Relaxed structures from a DFT study of these cases:
- HfCl4 adsorbed on a full inhibitor layer of bis(dimethylamino)dimethylsilane (bound by SiMe2(NMe2)2 + H* → SiC4H12N* + C2H7N; 1.7 per nm²) on amorphous HfO2 with 6.7 OH per nm²
- the reaction HfCl4 → HfCl3* + Cl* at a full inhibitor layer of bis(dimethylamino)dimethylsilane (bound by SiMe2(NMe2)2 + H* → SiC4H12N* + C2H7N; 1.7 per nm²) on amorphous HfO2 with 6.7 OH per nm²
- the reaction O-H* + HfCl4 → O-HfCl3* + HCl at a full inhibitor layer of bis(dimethylamino)dimethylsilane (bound by SiMe2(NMe2)2 + H* → SiC4H12N* + C2H7N; 1.7 per nm²) on amorphous HfO2 with 6.7 OH per nm²
- the reaction O-[C4H12NSi]* + HfCl4 → O-HfCl3* + [C4H12NSi]Cl at a full inhibitor layer of bis(dimethylamino)dimethylsilane (bound by SiMe2(NMe2)2 + H* → SiC4H12N* + C2H7N; 1.7 per nm²) on amorphous HfO2 with 6.7 OH per nm²
- HfCl4 adsorbed on a full inhibitor layer of bis(dimethylamino)dimethylsilane (bound by SiMe2(NMe2)2 + H* → SiC4H12N* + C2H7N; 1.7 per nm²), less one molecule per cell, on amorphous HfO2 with 6.7 OH per nm²
- the reaction HfCl4 → HfCl3* + Cl* at a full inhibitor layer of bis(dimethylamino)dimethylsilane (bound by SiMe2(NMe2)2 + H* → SiC4H12N* + C2H7N; 1.7 per nm²), less one molecule per cell, on amorphous HfO2 with 6.7 OH per nm²
- the reaction O-H* + HfCl4 → O-HfCl3* + HCl at a full inhibitor layer of bis(dimethylamino)dimethylsilane (bound by SiMe2(NMe2)2 + H* → SiC4H12N* + C2H7N; 1.7 per nm²), less one molecule per cell, on amorphous HfO2 with 6.7 OH per nm²
- the reaction O-[C4H12NSi]* + HfCl4 → O-HfCl3* + [C4H12NSi]Cl at a full inhibitor layer of bis(dimethylamino)dimethylsilane (bound by SiMe2(NMe2)2 + H* → SiC4H12N* + C2H7N; 1.7 per nm²), less one molecule per cell, on amorphous HfO2 with 6.7 OH per nm²

They can include metastable forms and reference structures, such as a clean host or a free molecule. Learned potentials proposed many of the starting structures, and made any amorphous part.

A slab (C8Cl4H36Hf29N2O63Si2), relaxed in r2SCAN+rVV10 with the first 49 atoms held:
144
Lattice="11.0452 0 0 -0.3012 10.8186 0 0 0 30" pbc="T T F"
H 3.936 6.808 6
O 4.147 7.473 6.655
H 0.503 1.544 7.021
H 2.618 3.776 7.005
O 1.034 0.885 7.479
O 1.971 3.436 7.627
H 6.892 8.544 7.691
O 1.544 9.102 7.87
O 9.528 8.735 8.066
Hf 3.057 7.979 8.209
H 4.377 10.627 8.22
O 2.018 6.307 8.3
O 4.565 9.685 8.312
O 6.901 8.257 8.61
Hf -0.088 9.996 8.559
O 10.165 4.413 8.75
Hf 2.333 1.742 8.914
O 4.261 1.958 8.916
Hf 1.026 4.792 8.981
H 6.879 6.044 8.958
O 9.872 0.572 9.287
O 6.962 5.309 9.578
O 7.571 2.533 9.751
Hf 8.725 8.243 9.782
O 1.72 0.124 9.932
Hf 5.617 9.168 10.042
O 1.548 3.061 10.13
Hf 8.717 4.309 10.109
O 3.958 7.954 10.117
Hf 5.618 2.347 10.356
O 9.403 6.454 10.389
O 10.53 9.066 10.431
O 5.564 0.263 10.567
Hf 8.797 1.012 10.78
O 7.66 9.826 10.836
O 0.983 5.385 10.872
O 5.046 4.194 10.951
O 6.887 7.56 10.973
O 9.74 2.813 11.216
Hf 6.206 5.764 11.69
O 1.466 8.172 11.661
Hf 0.733 10.249 11.7
Hf -0.152 6.857 11.828
Hf 0.517 3.438 11.92
O 7.726 4.499 11.956
O 4.279 2.079 12.061
O 6.846 1.814 12.203
Hf 3.387 7.977 12.179
O 5.192 9.052 12.168
O 9.962 0.181 12.245
O 0.986 1.489 12.345
O 4.167 6.114 12.333
O 2.785 10.174 12.53
O 10.299 5.037 12.59
Hf 5.189 0.294 12.653
Hf 4.027 3.976 12.803
O 9.388 8.085 12.83
Hf 7.366 8.718 12.786
O 2.07 3.952 13.151
O 6.71 6.891 13.437
Hf 7.457 3.123 13.589
O 5.793 4.326 13.612
O 6.698 10.436 13.62
O 0.439 9.896 13.711
O 0.327 6.863 13.949
Hf 10.765 1.068 13.973
O -0.066 3.174 14.214
O 3.017 8.129 14.237
O 8.854 1.787 14.295
O 4.372 0.201 14.49
Hf 10.297 5.1 14.57
O 8.303 4.816 14.727
Hf 2.236 10.107 14.742
H 5.662 5.05 14.825
Hf 10.178 8.599 14.753
O 7.951 8.59 14.95
O 3.877 2.875 15.025
O 3.226 5.25 15.027
O 1.539 1.239 15.059
O 6.515 1.937 15.057
Hf 1.887 3.325 15.135
O 9.599 10.479 15.247
Hf 7.914 0.261 15.33
Hf 7.458 6.594 15.29
Hf 1.96 6.822 15.391
O 0.812 5.067 15.795
O 5.774 5.523 15.755
O 0.985 8.646 15.818
O 9.554 6.779 15.941
Hf 4.848 1.406 16.032
O 5.905 10.637 16.537
O 3.022 10.725 16.718
Hf 4.185 4.819 16.834
O 3.055 6.617 17.141
O 2.415 3.626 17.207
O 7.443 6.69 17.42
H 6.256 10.582 17.437
O 5.006 2.922 17.475
H 4.892 8.888 17.531
H 1.683 4.129 17.591
Cl 8.62 0.773 17.709
H 0.141 9.892 17.705
Cl 9.703 3.975 17.776
H 3.025 7.346 17.83
H 6.668 6.388 17.947
Hf 9.392 6.27 17.981
H 0.69 0.744 18.182
Si 2.508 10.414 18.255
C 0.67 10.529 18.407
H 5.197 2.913 18.453
O 5.089 5.478 18.548
Cl 0.434 7.166 18.525
C 4.649 8.764 18.585
N 3.195 8.856 18.775
H 4.995 7.78 18.902
H 7.234 3.953 18.975
H 3.193 1.879 19.073
H 5.202 9.516 19.172
C 3.53 0.889 19.381
H 4.621 0.906 19.419
H 0.307 10.312 19.412
H 7.41 2.383 19.74
C 7.056 3.405 19.898
H 2.658 3.726 19.894
H 2.394 5.466 19.916
Si 4.817 4.965 20.082
N 5.623 3.405 20.195
Cl 8.629 6.639 20.193
C 2.871 8.556 20.176
H 3.175 0.722 20.402
C 2.991 4.66 20.35
H 3.099 7.511 20.4
H 1.811 8.713 20.371
H 7.656 3.863 20.696
H 3.455 9.176 20.871
H 5.583 7.165 21.006
H 5.741 1.639 21.336
C 5.364 2.662 21.426
H 2.741 4.616 21.413
C 5.457 6.148 21.379
H 4.295 2.611 21.628
H 6.43 5.83 21.758
H 4.765 6.185 22.226
H 5.864 3.121 22.292

A slab (C8Cl4H36Hf29N2O63Si2), relaxed in r2SCAN+rVV10 with the first 49 atoms held:
144
Lattice="11.0452 0 0 -0.3012 10.8186 0 0 0 30" pbc="T T F"
H 3.936 6.808 6
O 4.147 7.473 6.655
H 0.503 1.544 7.021
H 2.618 3.776 7.005
O 1.034 0.885 7.479
O 1.971 3.436 7.627
H 6.892 8.544 7.691
O 1.544 9.102 7.87
O 9.528 8.735 8.066
Hf 3.057 7.979 8.209
H 4.377 10.627 8.22
O 2.018 6.307 8.3
O 4.565 9.685 8.312
O 6.901 8.257 8.61
Hf -0.088 9.996 8.559
O 10.165 4.413 8.75
Hf 2.333 1.742 8.914
O 4.261 1.958 8.916
Hf 1.026 4.792 8.981
H 6.879 6.044 8.958
O 9.872 0.572 9.287
O 6.962 5.309 9.578
O 7.571 2.533 9.751
Hf 8.725 8.243 9.782
O 1.72 0.124 9.932
Hf 5.617 9.168 10.042
O 1.548 3.061 10.13
Hf 8.717 4.309 10.109
O 3.958 7.954 10.117
Hf 5.618 2.347 10.356
O 9.403 6.454 10.389
O 10.53 9.066 10.431
O 5.564 0.263 10.567
Hf 8.797 1.012 10.78
O 7.66 9.826 10.836
O 0.983 5.385 10.872
O 5.046 4.194 10.951
O 6.887 7.56 10.973
O 9.74 2.813 11.216
Hf 6.206 5.764 11.69
O 1.466 8.172 11.661
Hf 0.733 10.249 11.7
Hf -0.152 6.857 11.828
Hf 0.517 3.438 11.92
O 7.726 4.499 11.956
O 4.279 2.079 12.061
O 6.846 1.814 12.203
Hf 3.387 7.977 12.179
O 5.192 9.052 12.168
O 9.954 0.17 12.271
O 0.988 1.485 12.345
O 4.188 6.117 12.361
O 2.783 10.181 12.548
Hf 5.165 0.303 12.627
O 10.295 5.041 12.607
Hf 7.394 8.708 12.73
Hf 4.056 3.958 12.835
O 9.41 8.099 12.784
O 2.087 3.97 13.139
O 6.751 6.897 13.471
O 6.708 10.468 13.465
Hf 7.484 3.156 13.597
O 5.805 4.304 13.669
O 0.449 9.902 13.73
O 0.371 6.884 13.928
Hf 10.787 1.063 13.993
O -0.059 3.157 14.211
O 3.001 8.105 14.232
O 8.87 1.756 14.281
O 4.458 0.088 14.511
Hf 10.229 5.168 14.594
Hf 10.159 8.606 14.748
O 8.277 4.725 14.819
O 7.959 8.781 14.817
Hf 2.258 10.089 14.758
O 6.559 1.871 15.037
O 3.871 2.776 14.952
Hf 7.91 0.15 15.122
O 1.565 1.208 15.071
Hf 1.862 3.311 15.104
H 5.792 4.905 15.108
O 3.199 5.177 15.124
Hf 7.414 6.742 15.363
Hf 1.932 6.815 15.378
O 9.629 10.53 15.402
O 9.446 6.857 15.641
O 0.758 5.044 15.825
O 0.994 8.622 15.876
Hf 4.893 1.399 15.987
O 5.853 5.413 15.992
O 3.137 10.71 16.716
O 6.229 10.746 16.668
Hf 4.097 4.797 16.917
O 6.582 7.84 16.865
H 6.143 9.795 16.896
H 7.974 3.345 17.001
O 3.126 6.719 17.105
O 2.455 3.426 17.15
H 5.829 7.464 17.328
O 5.189 2.99 17.358
H 1.774 3.8 17.735
H 3.049 7.501 17.735
H 8.032 4.912 17.796
H 0.268 10.529 17.846
C 8.268 3.855 17.921
H 5.879 3.078 18.054
H 9.356 3.759 18.053
H 1.194 1.31 18.255
Si 2.697 10.517 18.29
H 7.635 1.301 18.409
C 1.243 0.249 18.517
N 2.898 8.836 18.808
H 5.006 8.947 18.877
H 5.246 0.492 18.984
O 4.072 4.949 18.976
H 4.042 1.772 19.134
N 7.523 3.303 19.059
H 0.843 8.462 19.065
H 6.339 6.167 19.23
C 4.215 0.707 19.279
C 7.884 1.9 19.29
H 0.896 0.139 19.546
H 8.957 1.784 19.493
H 4.316 7.446 19.51
C 4.18 8.53 19.455
Cl 0.909 4.84 19.617
C 1.78 8.31 19.599
H 7.996 6.542 19.734
H 1.905 7.239 19.743
C 7.062 6.062 20.037
H 7.319 1.496 20.132
H 4.128 0.508 20.348
Si 7.34 4.292 20.468
Hf 3.102 4.548 20.539
H 4.24 8.921 20.478
H 1.711 8.772 20.593
H 6.672 6.597 20.907
Cl 5.582 3.544 21.425
H 9.618 4.339 21.355
Cl 2.485 2.471 21.518
C 8.647 4.028 21.749
H 8.725 2.982 22.047
Cl 3.323 6.241 22.137
H 8.436 4.619 22.643

A slab (C4Cl3H24Hf29NO63Si), relaxed in r2SCAN+rVV10 with the first 49 atoms held:
125
Lattice="11.0452 0 0 -0.3012 10.8186 0 0 0 30" pbc="T T F"
H 3.936 6.808 6
O 4.147 7.473 6.655
H 0.503 1.544 7.021
H 2.618 3.776 7.005
O 1.034 0.885 7.479
O 1.971 3.436 7.627
H 6.892 8.544 7.691
O 1.544 9.102 7.87
O 9.528 8.735 8.066
Hf 3.057 7.979 8.209
H 4.377 10.627 8.22
O 2.018 6.307 8.3
O 4.565 9.685 8.312
O 6.901 8.257 8.61
Hf -0.088 9.996 8.559
O 10.165 4.413 8.75
Hf 2.333 1.742 8.914
O 4.261 1.958 8.916
Hf 1.026 4.792 8.981
H 6.879 6.044 8.958
O 9.872 0.572 9.287
O 6.962 5.309 9.578
O 7.571 2.533 9.751
Hf 8.725 8.243 9.782
O 1.72 0.124 9.932
Hf 5.617 9.168 10.042
O 1.548 3.061 10.13
Hf 8.717 4.309 10.109
O 3.958 7.954 10.117
Hf 5.618 2.347 10.356
O 9.403 6.454 10.389
O 10.53 9.066 10.431
O 5.564 0.263 10.567
Hf 8.797 1.012 10.78
O 7.66 9.826 10.836
O 0.983 5.385 10.872
O 5.046 4.194 10.951
O 6.887 7.56 10.973
O 9.74 2.813 11.216
Hf 6.206 5.764 11.69
O 1.466 8.172 11.661
Hf 0.733 10.249 11.7
Hf -0.152 6.857 11.828
Hf 0.517 3.438 11.92
O 7.726 4.499 11.956
O 4.279 2.079 12.061
O 6.846 1.814 12.203
Hf 3.387 7.977 12.179
O 5.192 9.052 12.168
O 9.968 0.176 12.262
O 4.183 6.123 12.346
O 0.998 1.493 12.355
Hf 5.16 0.299 12.628
O 10.295 5.041 12.608
O 2.787 10.187 12.551
Hf 7.386 8.703 12.741
Hf 4.041 3.954 12.82
O 9.412 8.108 12.786
O 2.073 3.995 13.153
O 6.764 6.896 13.473
O 6.696 10.467 13.488
Hf 7.491 3.153 13.594
O 5.806 4.309 13.616
O 0.453 9.915 13.732
O 0.382 6.879 13.92
Hf 10.787 1.069 13.997
O -0.054 3.157 14.22
O 3.01 8.123 14.241
O 8.859 1.745 14.272
O 4.454 0.094 14.524
Hf 10.241 5.155 14.596
Hf 10.151 8.611 14.74
O 8.294 4.718 14.801
O 7.954 8.778 14.831
Hf 2.252 10.09 14.76
O 3.858 2.775 14.87
H 5.785 4.935 14.913
Hf 7.899 0.155 15.144
O 1.559 1.228 15.094
O 6.544 1.899 15.058
Hf 1.886 3.326 15.106
O 3.245 5.248 15.083
Hf 7.451 6.728 15.382
Hf 1.918 6.825 15.366
O 9.621 10.533 15.394
O 9.486 6.856 15.627
O 0.786 5.033 15.827
O 5.867 5.405 15.834
O 0.999 8.638 15.86
Hf 4.856 1.419 15.976
O 3.104 10.75 16.75
O 6.196 10.795 16.683
Hf 4.183 4.95 16.858
O 6.676 7.738 16.944
H 6.092 9.873 16.981
O 2.588 3.531 17.176
O 2.971 6.679 17.18
O 5.219 3.073 17.334
H 6.175 3.23 17.309
H 6.037 7.322 17.532
H 1.863 3.891 17.703
H 0.101 10.113 17.709
H 2.98 7.497 17.774
H 0.773 1.002 17.887
Cl 8.248 4.387 18.214
C 0.962 0.011 18.308
Si 2.489 10.522 18.265
O 5.113 5.653 18.563
N 2.846 8.869 18.819
H 4.94 9.176 18.822
H 3.378 1.933 19.152
H 0.856 8.259 19.161
H 0.577 0 19.331
H 4.746 0.846 19.354
C 3.656 0.906 19.399
C 4.165 8.74 19.456
Hf 6.551 5.185 19.647
H 4.402 7.684 19.593
C 1.817 8.261 19.674
H 2.093 7.224 19.888
H 3.369 0.73 20.44
H 4.21 9.233 20.435
H 1.705 8.779 20.636
Cl 7.233 7.106 20.774
Cl 5.861 3.541 21.144

A slab (C4Cl4H25Hf29NO63Si), relaxed in r2SCAN+rVV10 with the first 49 atoms held:
127
Lattice="11.0452 0 0 -0.3012 10.8186 0 0 0 30" pbc="T T F"
H 3.936 6.808 6
O 4.147 7.473 6.655
H 0.503 1.544 7.021
H 2.618 3.776 7.005
O 1.034 0.885 7.479
O 1.971 3.436 7.627
H 6.892 8.544 7.691
O 1.544 9.102 7.87
O 9.528 8.735 8.066
Hf 3.057 7.979 8.209
H 4.377 10.627 8.22
O 2.018 6.307 8.3
O 4.565 9.685 8.312
O 6.901 8.257 8.61
Hf -0.088 9.996 8.559
O 10.165 4.413 8.75
Hf 2.333 1.742 8.914
O 4.261 1.958 8.916
Hf 1.026 4.792 8.981
H 6.879 6.044 8.958
O 9.872 0.572 9.287
O 6.962 5.309 9.578
O 7.571 2.533 9.751
Hf 8.725 8.243 9.782
O 1.72 0.124 9.932
Hf 5.617 9.168 10.042
O 1.548 3.061 10.13
Hf 8.717 4.309 10.109
O 3.958 7.954 10.117
Hf 5.618 2.347 10.356
O 9.403 6.454 10.389
O 10.53 9.066 10.431
O 5.564 0.263 10.567
Hf 8.797 1.012 10.78
O 7.66 9.826 10.836
O 0.983 5.385 10.872
O 5.046 4.194 10.951
O 6.887 7.56 10.973
O 9.74 2.813 11.216
Hf 6.206 5.764 11.69
O 1.466 8.172 11.661
Hf 0.733 10.249 11.7
Hf -0.152 6.857 11.828
Hf 0.517 3.438 11.92
O 7.726 4.499 11.956
O 4.279 2.079 12.061
O 6.846 1.814 12.203
Hf 3.387 7.977 12.179
O 5.192 9.052 12.168
O 9.988 0.146 12.244
O 0.995 1.47 12.327
O 4.163 6.127 12.34
O 2.812 10.204 12.536
Hf 5.222 0.33 12.617
O 10.304 5.05 12.603
Hf 7.362 8.698 12.738
Hf 4.032 3.982 12.79
O 9.384 8.089 12.763
O 2.084 3.895 13.147
O 6.72 6.885 13.462
O 6.718 10.47 13.488
Hf 7.498 3.128 13.625
O 5.793 4.262 13.587
O 0.488 9.854 13.771
O 0.374 6.911 13.949
Hf 10.794 1.049 13.977
O 8.871 1.711 14.232
O -0.071 3.14 14.204
O 2.916 8.177 14.284
O 4.483 0.243 14.474
Hf 10.217 5.152 14.586
Hf 10.067 8.573 14.706
Hf 2.362 10.223 14.659
O 8.282 4.668 14.81
O 7.929 8.76 14.812
H 5.795 4.835 14.899
O 1.594 1.23 15.019
O 3.232 5.211 14.974
O 6.605 1.895 15.107
Hf 1.873 3.307 15.144
Hf 7.92 0.137 15.16
O 3.905 2.865 15.191
O 9.631 10.511 15.337
Hf 1.986 6.704 15.361
Hf 7.37 6.686 15.372
O 9.407 6.821 15.583
O 0.765 5.025 15.775
O 5.88 5.273 15.824
Hf 4.959 1.393 16.127
O 0.782 8.481 16.179
O 3.153 10.733 16.622
O 6.215 10.72 16.685
Hf 4.222 4.653 16.837
O 6.47 7.693 16.831
H 6.107 9.801 16.996
O 3.024 6.469 17.127
O 2.381 3.586 17.203
H 2.828 0.051 17.357
H 5.913 7.223 17.467
O 5.07 2.83 17.568
H 7.647 4.431 17.566
H 1.703 4.096 17.667
H 8.246 2.812 17.924
H 3.033 6.96 17.966
Hf 0.372 8.743 18.078
Cl 9.05 9.067 18.162
Cl 0.86 0.342 18.312
H 5.794 3.031 18.35
C 7.945 3.763 18.377
O 5.049 5.438 18.48
Cl 0.015 6.445 18.729
H 8.81 4.192 18.894
N 6.808 3.54 19.282
H 7.799 6.629 19.328
Cl 2.475 8.642 19.292
H 7.463 1.615 19.818
Si 5.944 5.034 19.775
C 7.16 6.373 20.177
C 7.145 2.543 20.302
H 6.634 7.286 20.469
H 6.274 2.327 20.919
H 7.963 2.881 20.95
H 4.202 3.748 20.968
H 7.812 6.088 21.006
C 4.843 4.601 21.203
H 4.189 5.451 21.411
H 5.395 4.375 22.118

A slab (C4Cl4H25Hf29NO63Si), relaxed in r2SCAN+rVV10 with the first 49 atoms held:
127
Lattice="11.0452 0 0 -0.3012 10.8186 0 0 0 30" pbc="T T F"
H 3.936 6.808 6
O 4.147 7.473 6.655
H 0.503 1.544 7.021
H 2.618 3.776 7.005
O 1.034 0.885 7.479
O 1.971 3.436 7.627
H 6.892 8.544 7.691
O 1.544 9.102 7.87
O 9.528 8.735 8.066
Hf 3.057 7.979 8.209
H 4.377 10.627 8.22
O 2.018 6.307 8.3
O 4.565 9.685 8.312
O 6.901 8.257 8.61
Hf -0.088 9.996 8.559
O 10.165 4.413 8.75
Hf 2.333 1.742 8.914
O 4.261 1.958 8.916
Hf 1.026 4.792 8.981
H 6.879 6.044 8.958
O 9.872 0.572 9.287
O 6.962 5.309 9.578
O 7.571 2.533 9.751
Hf 8.725 8.243 9.782
O 1.72 0.124 9.932
Hf 5.617 9.168 10.042
O 1.548 3.061 10.13
Hf 8.717 4.309 10.109
O 3.958 7.954 10.117
Hf 5.618 2.347 10.356
O 9.403 6.454 10.389
O 10.53 9.066 10.431
O 5.564 0.263 10.567
Hf 8.797 1.012 10.78
O 7.66 9.826 10.836
O 0.983 5.385 10.872
O 5.046 4.194 10.951
O 6.887 7.56 10.973
O 9.74 2.813 11.216
Hf 6.206 5.764 11.69
O 1.466 8.172 11.661
Hf 0.733 10.249 11.7
Hf -0.152 6.857 11.828
Hf 0.517 3.438 11.92
O 7.726 4.499 11.956
O 4.279 2.079 12.061
O 6.846 1.814 12.203
Hf 3.387 7.977 12.179
O 5.192 9.052 12.168
O 10 0.157 12.242
O 1.01 1.483 12.341
O 4.163 6.14 12.359
O 2.802 10.22 12.539
Hf 5.231 0.334 12.621
O 10.293 5.055 12.601
Hf 7.35 8.682 12.745
Hf 4.037 3.943 12.83
O 9.378 8.093 12.762
O 2.065 4.011 13.136
O 6.72 6.885 13.459
O 6.745 10.474 13.475
Hf 7.497 3.151 13.604
O 5.812 4.312 13.591
O 0.482 9.859 13.773
Hf 10.791 1.051 13.981
O 0.384 6.912 13.952
O -0.06 3.148 14.189
O 8.873 1.73 14.253
O 2.892 8.19 14.312
O 4.541 0.133 14.484
Hf 10.239 5.154 14.584
Hf 10.06 8.585 14.685
Hf 2.376 10.238 14.651
O 3.855 2.798 14.842
O 8.298 4.674 14.845
O 7.906 8.743 14.843
H 5.718 4.92 14.925
O 1.57 1.232 15.03
O 6.586 1.918 15.035
Hf 1.88 3.314 15.099
O 3.224 5.235 15.079
Hf 7.898 0.163 15.157
O 9.607 10.51 15.34
Hf 7.43 6.637 15.38
Hf 1.966 6.721 15.395
O 9.452 6.829 15.578
O 0.756 5.022 15.805
O 5.819 5.372 15.839
Hf 4.91 1.516 16.038
O 0.715 8.523 16.215
O 3.44 0.022 16.618
O 6.502 0.065 16.72
Hf 4.219 4.77 16.949
O 2.437 3.55 17.154
O 2.94 6.553 17.208
O 6.93 7.335 17.156
H 6.004 10.054 17.172
H 2.784 0.227 17.307
O 5.051 2.964 17.381
H 1.712 4.023 17.585
H 7.539 7.936 17.607
H 8.34 3.445 17.664
H 7.672 5.084 17.88
H 2.936 7.069 18.029
Hf 0.286 8.892 18.083
Cl 0.824 0.495 18.256
H 6.174 3.231 18.443
C 8.001 4.182 18.394
Cl 8.958 9.407 18.356
O 4.854 5.407 18.732
Cl 10.807 6.647 18.781
H 8.815 4.442 19.07
N 6.863 3.62 19.168
H 7.848 1.771 19.418
Cl 2.326 8.752 19.355
H 7.515 6.713 19.743
Si 5.799 4.953 19.942
C 7.304 2.497 20.024
H 6.436 2.014 20.467
C 6.947 6.26 20.558
H 7.961 2.866 20.812
H 4.263 3.271 20.896
H 6.361 7.053 21.03
C 4.841 4.113 21.286
H 7.649 5.879 21.303
H 4.128 4.832 21.697
H 5.466 3.76 22.108

A slab (C4H25Hf28NO63Si), relaxed in r2SCAN+rVV10 with the first 49 atoms held:
122
Lattice="11.0452 0 0 -0.3012 10.8186 0 0 0 30" pbc="T T F"
H 3.936 6.808 6
O 4.147 7.473 6.655
H 0.503 1.544 7.021
H 2.618 3.776 7.005
O 1.034 0.885 7.479
O 1.971 3.436 7.627
H 6.892 8.544 7.691
O 1.544 9.102 7.87
O 9.528 8.735 8.066
Hf 3.057 7.979 8.209
H 4.377 10.627 8.22
O 2.018 6.307 8.3
O 4.565 9.685 8.312
O 6.901 8.257 8.61
Hf -0.088 9.996 8.559
O 10.165 4.413 8.75
Hf 2.333 1.742 8.914
O 4.261 1.958 8.916
Hf 1.026 4.792 8.981
H 6.879 6.044 8.958
O 9.872 0.572 9.287
O 6.962 5.309 9.578
O 7.571 2.533 9.751
Hf 8.725 8.243 9.782
O 1.72 0.124 9.932
Hf 5.617 9.168 10.042
O 1.548 3.061 10.13
Hf 8.717 4.309 10.109
O 3.958 7.954 10.117
Hf 5.618 2.347 10.356
O 9.403 6.454 10.389
O 10.53 9.066 10.431
O 5.564 0.263 10.567
Hf 8.797 1.012 10.78
O 7.66 9.826 10.836
O 0.983 5.385 10.872
O 5.046 4.194 10.951
O 6.887 7.56 10.973
O 9.74 2.813 11.216
Hf 6.206 5.764 11.69
O 1.466 8.172 11.661
Hf 0.733 10.249 11.7
Hf -0.152 6.857 11.828
Hf 0.517 3.438 11.92
O 7.726 4.499 11.956
O 4.279 2.079 12.061
O 6.846 1.814 12.203
Hf 3.387 7.977 12.179
O 5.192 9.052 12.168
O 9.96 0.164 12.262
O 0.984 1.48 12.341
O 4.174 6.114 12.332
O 2.795 10.179 12.548
Hf 5.153 0.299 12.636
O 10.296 5.039 12.596
Hf 7.386 8.698 12.742
Hf 4.03 3.995 12.779
O 9.41 8.092 12.795
O 2.085 3.893 13.155
O 6.739 6.889 13.464
O 6.695 10.46 13.485
Hf 7.486 3.129 13.605
O 5.785 4.26 13.604
O 0.454 9.905 13.73
O 0.397 6.869 13.92
Hf 10.79 1.062 13.989
O -0.07 3.155 14.223
O 3.02 8.111 14.244
O 8.864 1.729 14.262
O 4.441 0.136 14.53
Hf 10.231 5.154 14.581
O 8.286 4.704 14.81
Hf 10.164 8.599 14.755
O 7.943 8.764 14.837
Hf 2.257 10.088 14.76
H 5.794 4.897 14.898
O 3.207 5.205 15.019
Hf 7.911 0.134 15.138
O 1.569 1.225 15.073
O 6.568 1.873 15.083
Hf 1.863 3.324 15.147
O 3.897 2.857 15.213
Hf 7.433 6.704 15.369
Hf 1.934 6.802 15.374
O 9.628 10.521 15.395
O 9.471 6.841 15.622
O 0.75 5.045 15.824
O 5.875 5.337 15.823
O 0.998 8.62 15.864
Hf 4.927 1.355 16.08
O 3.116 10.703 16.708
O 6.252 10.73 16.717
Hf 4.204 4.661 16.789
O 6.686 7.631 16.982
H 6.15 9.81 17.021
O 2.368 3.577 17.231
O 2.965 6.447 17.179
H 2.503 10.792 17.443
H 6.089 7.12 17.546
O 5.045 2.815 17.556
H 1.692 4.163 17.593
H 7.568 4.58 17.57
H 8.22 2.969 17.827
H 3.148 6.943 17.979
H 5.727 2.991 18.286
C 7.932 3.896 18.337
O 5.024 5.453 18.482
H 8.828 4.326 18.804
N 6.872 3.627 19.31
H 7.613 6.792 19.473
H 7.637 1.742 19.822
Si 5.895 5.031 19.78
C 7.308 2.664 20.313
C 6.996 6.439 20.303
H 6.402 7.289 20.648
H 8.149 3.037 20.916
H 4.215 3.591 20.886
H 6.487 2.414 20.983
H 7.659 6.145 21.121
C 4.783 4.481 21.169
H 4.063 5.273 21.386
H 5.322 4.266 22.094
